Relaxed structures: Fm-3m Pd(100) on Pm-3m NdHg(100)

2 cells of Pd(100) on 1 of NdHg(100), with [010] along [010]; the film is strained by −2.5% and −2.5% in the plane and +3.7% along its normal. The learned potential PET-MAD placed the film on the substrate, for up to three pairs of terminations. DFT then relaxed up to 6 Å on each side of the interface, with the rest of the substrate held and the rest of the film rigid, and the same atoms of each slab alone.

The interface (Hg4Nd4Pd12), relaxed in r2SCAN+rVV10:
20
Lattice="3.8 0 0 0 3.8 0 0 0 40.32" pbc="T T F"
Hg 1.908 1.891 7.125
Nd 0.006 3.793 8.966
Hg 1.909 1.903 10.957
Nd 0 0 12.983
Hg 1.9 1.9 14.883
Nd 3.794 3.799 16.825
Hg 1.89 1.897 18.628
Nd 3.782 3.794 20.703
Pd 3.776 1.893 22.839
Pd 1.877 3.793 22.839
Pd 1.875 1.892 24.884
Pd 3.775 3.792 24.931
Pd 3.774 1.892 26.946
Pd 1.874 3.792 26.946
Pd 1.873 1.892 28.971
Pd 3.774 3.792 28.971
Pd 3.769 1.886 30.98
Pd 1.869 3.786 30.98
Pd 1.868 1.886 32.98
Pd 3.768 3.786 32.98

The strained slab of Fm-3m Pd(100) alone (Pd12), relaxed in r2SCAN+rVV10:
12
Lattice="3.8 0 0 0 3.8 0 0 0 23.04" pbc="T T F"
Pd 3.754 1.887 6.46
Pd 1.855 3.787 6.46
Pd 1.855 1.888 8.472
Pd 3.755 3.788 8.472
Pd 3.756 1.888 10.501
Pd 1.856 3.788 10.501
Pd 1.857 1.888 12.519
Pd 3.757 3.788 12.519
Pd 3.752 1.882 14.528
Pd 1.852 3.782 14.528
Pd 1.851 1.882 16.528
Pd 3.751 3.782 16.528
